Relaxed structures from a DFT study of AlH(N(CH3)3) adsorbed on Al/Sc-terminated Al3Sc(111)

They can include metastable forms and reference structures, such as a clean host or a free molecule. Learned potentials proposed many of the starting structures, and made any amorphous part.

A slab (Al49C3H10NSc16), relaxed in rev-vdW-DF2 with the first 32 atoms held:
79
Lattice="11.5808 0 0 -5.7904 10.0292 0 0 0 25" pbc="T T F"
Sc 0 0 6
Al 2.895 0 6
Sc 5.79 0 6
Al 8.686 0 6
Al -1.448 2.507 6
Al 1.448 2.507 6
Al 4.343 2.507 6
Al 7.238 2.507 6
Sc -2.895 5.015 6
Al 0 5.015 6
Sc 2.895 5.015 6
Al 5.79 5.015 6
Al -4.343 7.522 6
Al -1.448 7.522 6
Al 1.448 7.522 6
Al 4.343 7.522 6
Al 1.448 0.836 8.364
Al 4.343 0.836 8.364
Al 7.238 0.836 8.364
Al 10.133 0.836 8.364
Sc 0 3.343 8.364
Al 2.895 3.343 8.364
Sc 5.79 3.343 8.364
Al 8.686 3.343 8.364
Al -1.448 5.85 8.364
Al 1.448 5.85 8.364
Al 4.343 5.85 8.364
Al 7.238 5.85 8.364
Sc -2.895 8.358 8.364
Al 0 8.358 8.364
Sc 2.895 8.358 8.364
Al 5.79 8.358 8.364
Sc 2.89 1.68 10.717
Sc 8.678 1.672 10.719
Sc 0.002 6.686 10.725
Sc 5.781 6.687 10.717
Al -0.008 1.706 10.764
Al 5.787 1.694 10.766
Al -1.43 4.164 10.761
Al 1.414 4.163 10.773
Al 4.361 4.171 10.762
Al 7.197 4.158 10.772
Al -2.91 6.71 10.759
Al 2.893 6.715 10.766
Al -4.337 9.178 10.754
Al -1.482 9.179 10.784
Al 1.457 9.19 10.763
Al 4.296 9.175 10.775
Sc 11.559 0.002 13.049
Sc 8.673 4.996 13.049
Sc 5.79 0.002 13.12
Sc 2.899 5.02 13.058
Al 2.789 0.126 13.152
Al 4.371 2.565 13.19
Al -0.006 4.955 13.242
Al -1.385 7.364 13.189
Al -4.319 7.544 13.198
Al 1.517 7.533 13.19
Al -1.448 2.514 13.262
Al 1.409 2.533 13.253
Al 7.224 2.526 13.256
Al 5.787 5.005 13.262
Al 4.342 7.525 13.277
Al 2.899 10.007 13.251
Al -1.606 9.131 15.034
H -0.16 9.961 15.249
H -4.278 8.673 16.435
H -3.363 7.152 16.576
H 2.589 0.766 16.917
N -2.23 8.912 16.936
C -3.506 8.149 17.014
H -1.021 7.2 17.245
H 4.304 0.81 17.421
C 3.364 0.248 17.497
H -0.228 8.76 17.616
C -1.166 8.195 17.688
H -3.817 8.059 18.068
H 3.055 0.175 18.554
H -1.46 8.09 18.746

A slab (Al49C3H10NSc16), relaxed in rev-vdW-DF2 with the first 32 atoms held:
79
Lattice="11.5808 0 0 -5.7904 10.0292 0 0 0 25" pbc="T T F"
Sc 0 0 6
Al 2.895 0 6
Sc 5.79 0 6
Al 8.686 0 6
Al -1.448 2.507 6
Al 1.448 2.507 6
Al 4.343 2.507 6
Al 7.238 2.507 6
Sc -2.895 5.015 6
Al 0 5.015 6
Sc 2.895 5.015 6
Al 5.79 5.015 6
Al -4.343 7.522 6
Al -1.448 7.522 6
Al 1.448 7.522 6
Al 4.343 7.522 6
Al 1.448 0.836 8.364
Al 4.343 0.836 8.364
Al 7.238 0.836 8.364
Al 10.133 0.836 8.364
Sc 0 3.343 8.364
Al 2.895 3.343 8.364
Sc 5.79 3.343 8.364
Al 8.686 3.343 8.364
Al -1.448 5.85 8.364
Al 1.448 5.85 8.364
Al 4.343 5.85 8.364
Al 7.238 5.85 8.364
Sc -2.895 8.358 8.364
Al 0 8.358 8.364
Sc 2.895 8.358 8.364
Al 5.79 8.358 8.364
Sc 2.897 1.67 10.719
Sc 8.676 1.676 10.717
Al -1.452 4.163 10.734
Sc 0.003 6.689 10.728
Sc 5.793 6.686 10.718
Al 1.459 9.207 10.738
Al -0.004 1.705 10.769
Al 5.781 1.712 10.77
Al 1.428 4.165 10.775
Al 4.353 4.174 10.775
Al 7.198 4.167 10.77
Al -2.896 6.72 10.767
Al 2.899 6.713 10.782
Al -4.315 9.178 10.766
Al -1.475 9.179 10.767
Al 4.314 9.181 10.769
Sc 8.672 5.01 13.048
Sc 5.785 0.014 13.053
Al -0.087 4.908 13.121
Sc 2.889 5.014 13.138
Sc -5.783 10.024 13.053
Al 8.693 0.004 13.237
Al 1.438 2.464 13.238
Al 4.368 2.517 13.242
Al 10.131 2.496 13.243
Al 5.794 4.988 13.244
Al -1.423 7.505 13.236
Al 4.375 7.548 13.237
Al 1.491 7.651 13.169
Al 7.223 2.517 13.268
Al -4.313 7.537 13.265
Al -2.896 9.995 13.262
Al 1.261 5.92 15.07
H 2.71 5.072 15.247
H -1.391 6.255 16.515
H -0.382 4.048 16.668
H -0.435 7.705 16.906
N 0.638 5.877 16.999
H 1.32 3.876 17.186
C -0.614 6.658 17.18
C 0.394 4.447 17.336
H 1.899 7.478 17.576
H 2.632 5.852 17.711
C 1.714 6.433 17.86
H -0.943 6.592 18.231
H 0.065 4.362 18.386
H 1.41 6.388 18.919

A slab (Al49C3H10NSc16), relaxed in rev-vdW-DF2 with the first 32 atoms held:
79
Lattice="11.5808 0 0 -5.7904 10.0292 0 0 0 25" pbc="T T F"
Sc 0 0 6
Al 2.895 0 6
Sc 5.79 0 6
Al 8.686 0 6
Al -1.448 2.507 6
Al 1.448 2.507 6
Al 4.343 2.507 6
Al 7.238 2.507 6
Sc -2.895 5.015 6
Al 0 5.015 6
Sc 2.895 5.015 6
Al 5.79 5.015 6
Al -4.343 7.522 6
Al -1.448 7.522 6
Al 1.448 7.522 6
Al 4.343 7.522 6
Al 1.448 0.836 8.364
Al 4.343 0.836 8.364
Al 7.238 0.836 8.364
Al 10.133 0.836 8.364
Sc 0 3.343 8.364
Al 2.895 3.343 8.364
Sc 5.79 3.343 8.364
Al 8.686 3.343 8.364
Al -1.448 5.85 8.364
Al 1.448 5.85 8.364
Al 4.343 5.85 8.364
Al 7.238 5.85 8.364
Sc -2.895 8.358 8.364
Al 0 8.358 8.364
Sc 2.895 8.358 8.364
Al 5.79 8.358 8.364
Sc 2.89 1.679 10.717
Sc 8.682 1.677 10.719
Sc 0.002 6.684 10.722
Sc 5.782 6.686 10.72
Al -0.007 1.721 10.775
Al 5.789 1.718 10.771
Al -1.439 4.172 10.763
Al 1.422 4.165 10.766
Al 4.359 4.167 10.762
Al 7.218 4.171 10.766
Al -2.899 6.723 10.784
Al 2.893 6.723 10.773
Al -4.326 9.196 10.756
Al -1.474 9.195 10.758
Al 1.47 9.185 10.761
Al 4.31 9.183 10.764
Sc 5.8 0.019 13.048
Sc 11.568 0.018 13.05
Sc 2.893 5.008 13.058
Sc 8.684 5.013 13.118
Al -1.426 2.516 13.25
Al 0.026 4.95 13.189
Al 5.755 4.96 13.19
Al -1.279 7.546 13.179
Al 1.495 7.555 13.243
Al 7.075 7.552 13.165
Al -2.902 9.997 13.198
Al 1.445 2.507 13.276
Al 4.349 2.514 13.263
Al 7.214 2.509 13.256
Al 4.3 7.543 13.253
Al 2.889 10.026 13.262
Al -2.906 6.85 15.034
H -2.901 5.182 15.245
H -1.971 9.345 16.534
H -3.751 9.393 16.498
N -2.92 7.491 16.943
H 6.545 7.401 17.049
C -2.882 8.977 17.025
H -0.819 7.288 17.128
H -1.757 5.824 17.547
H 7.387 5.888 17.498
C -1.727 6.918 17.624
C 7.413 6.983 17.577
H -2.895 9.288 18.083
H -4.196 7.282 18.638
H -1.722 7.22 18.684

A slab (Al49C3H10NSc16), relaxed in rev-vdW-DF2 with the first 32 atoms held:
79
Lattice="11.5808 0 0 -5.7904 10.0292 0 0 0 25" pbc="T T F"
Sc 0 0 6
Al 2.895 0 6
Sc 5.79 0 6
Al 8.686 0 6
Al -1.448 2.507 6
Al 1.448 2.507 6
Al 4.343 2.507 6
Al 7.238 2.507 6
Sc -2.895 5.015 6
Al 0 5.015 6
Sc 2.895 5.015 6
Al 5.79 5.015 6
Al -4.343 7.522 6
Al -1.448 7.522 6
Al 1.448 7.522 6
Al 4.343 7.522 6
Al 1.448 0.836 8.364
Al 4.343 0.836 8.364
Al 7.238 0.836 8.364
Al 10.133 0.836 8.364
Sc 0 3.343 8.364
Al 2.895 3.343 8.364
Sc 5.79 3.343 8.364
Al 8.686 3.343 8.364
Al -1.448 5.85 8.364
Al 1.448 5.85 8.364
Al 4.343 5.85 8.364
Al 7.238 5.85 8.364
Sc -2.895 8.358 8.364
Al 0 8.358 8.364
Sc 2.895 8.358 8.364
Al 5.79 8.358 8.364
Sc 2.897 1.669 10.718
Sc 8.677 1.677 10.717
Al -1.453 4.162 10.736
Sc 0 6.684 10.728
Sc 5.793 6.686 10.719
Al 1.459 9.206 10.735
Al -0.004 1.703 10.769
Al 5.781 1.712 10.77
Al 1.427 4.163 10.78
Al 4.352 4.173 10.775
Al 7.198 4.167 10.77
Al -2.897 6.718 10.767
Al 2.898 6.711 10.778
Al -4.315 9.178 10.766
Al -1.476 9.178 10.767
Al 4.313 9.181 10.769
Sc 5.787 0.015 13.05
Sc 2.891 5.019 13.14
Sc 8.67 5.011 13.052
Al 1.498 7.655 13.133
Sc -5.782 10.025 13.052
Al 8.694 0.008 13.242
Al 1.44 2.466 13.238
Al 4.367 2.518 13.244
Al 10.132 2.497 13.239
Al -0.091 4.907 13.151
Al 5.793 4.989 13.243
Al -1.42 7.507 13.235
Al 4.376 7.551 13.239
Al 7.223 2.516 13.268
Al -4.313 7.539 13.263
Al -2.894 9.996 13.264
Al 1.274 5.965 15.061
H 2.73 5.129 15.251
H -0.364 8.021 16.608
H -1.226 6.47 16.753
N 0.877 6.349 17.009
H 2.038 8.121 16.971
C -0.41 7.077 17.168
H 0.006 4.44 17.302
H 2.941 6.637 17.395
C 1.996 7.177 17.533
H 1.768 4.519 17.597
C 0.816 5.048 17.728
H -0.592 7.278 18.237
H 1.836 7.388 18.604
H 0.625 5.219 18.8

A slab (Al49C3H10NSc16), relaxed in rev-vdW-DF2 with the first 32 atoms held:
79
Lattice="11.5808 0 0 -5.7904 10.0292 0 0 0 25" pbc="T T F"
Sc 0 0 6
Al 2.895 0 6
Sc 5.79 0 6
Al 8.686 0 6
Al -1.448 2.507 6
Al 1.448 2.507 6
Al 4.343 2.507 6
Al 7.238 2.507 6
Sc -2.895 5.015 6
Al 0 5.015 6
Sc 2.895 5.015 6
Al 5.79 5.015 6
Al -4.343 7.522 6
Al -1.448 7.522 6
Al 1.448 7.522 6
Al 4.343 7.522 6
Al 1.448 0.836 8.364
Al 4.343 0.836 8.364
Al 7.238 0.836 8.364
Al 10.133 0.836 8.364
Sc 0 3.343 8.364
Al 2.895 3.343 8.364
Sc 5.79 3.343 8.364
Al 8.686 3.343 8.364
Al -1.448 5.85 8.364
Al 1.448 5.85 8.364
Al 4.343 5.85 8.364
Al 7.238 5.85 8.364
Sc -2.895 8.358 8.364
Al 0 8.358 8.364
Sc 2.895 8.358 8.364
Al 5.79 8.358 8.364
Al -0.03 1.647 10.7
Al 5.816 1.657 10.723
Sc 8.696 1.661 10.711
Al 4.348 4.211 10.725
Sc -0.005 6.697 10.7
Sc 5.786 6.695 10.705
Al -4.348 9.18 10.745
Sc 2.895 1.688 10.803
Al -1.419 4.159 10.778
Al 1.426 4.201 10.751
Al 7.197 4.154 10.786
Al -2.904 6.725 10.777
Al 2.885 6.695 10.806
Al -1.456 9.182 10.758
Al 1.463 9.182 10.796
Al 4.309 9.171 10.779
Al 1.136 2.6 13.023
Al 4.732 2.695 12.992
Sc 8.678 5.014 13.045
Sc 0.007 0.004 13.077
Sc 5.742 0.02 13.118
Sc 2.886 4.898 13.135
Al -2.941 9.696 13.143
Al -0.063 5.064 13.233
Al 7.356 2.482 13.299
Al 10.079 2.514 13.294
Al 5.816 5.096 13.305
Al -1.42 7.462 13.271
Al 1.457 7.51 13.265
Al 4.301 7.516 13.26
Al 7.185 7.464 13.285
Al 2.877 9.98 13.268
H 2.139 3.291 14.462
Al 3.06 1.715 14.604
N 2.993 1.829 16.674
H 4.886 2.779 16.749
H 1.229 3.004 16.695
H 3.49 3.889 16.704
H 0.96 1.24 16.766
H 4.521 0.373 16.867
H -2.929 9.75 16.852
C 1.597 2.061 17.122
C 3.866 2.944 17.12
C 3.493 0.541 17.218
H 1.558 2.111 18.224
H 3.872 3.001 18.222
H 3.477 0.567 18.32
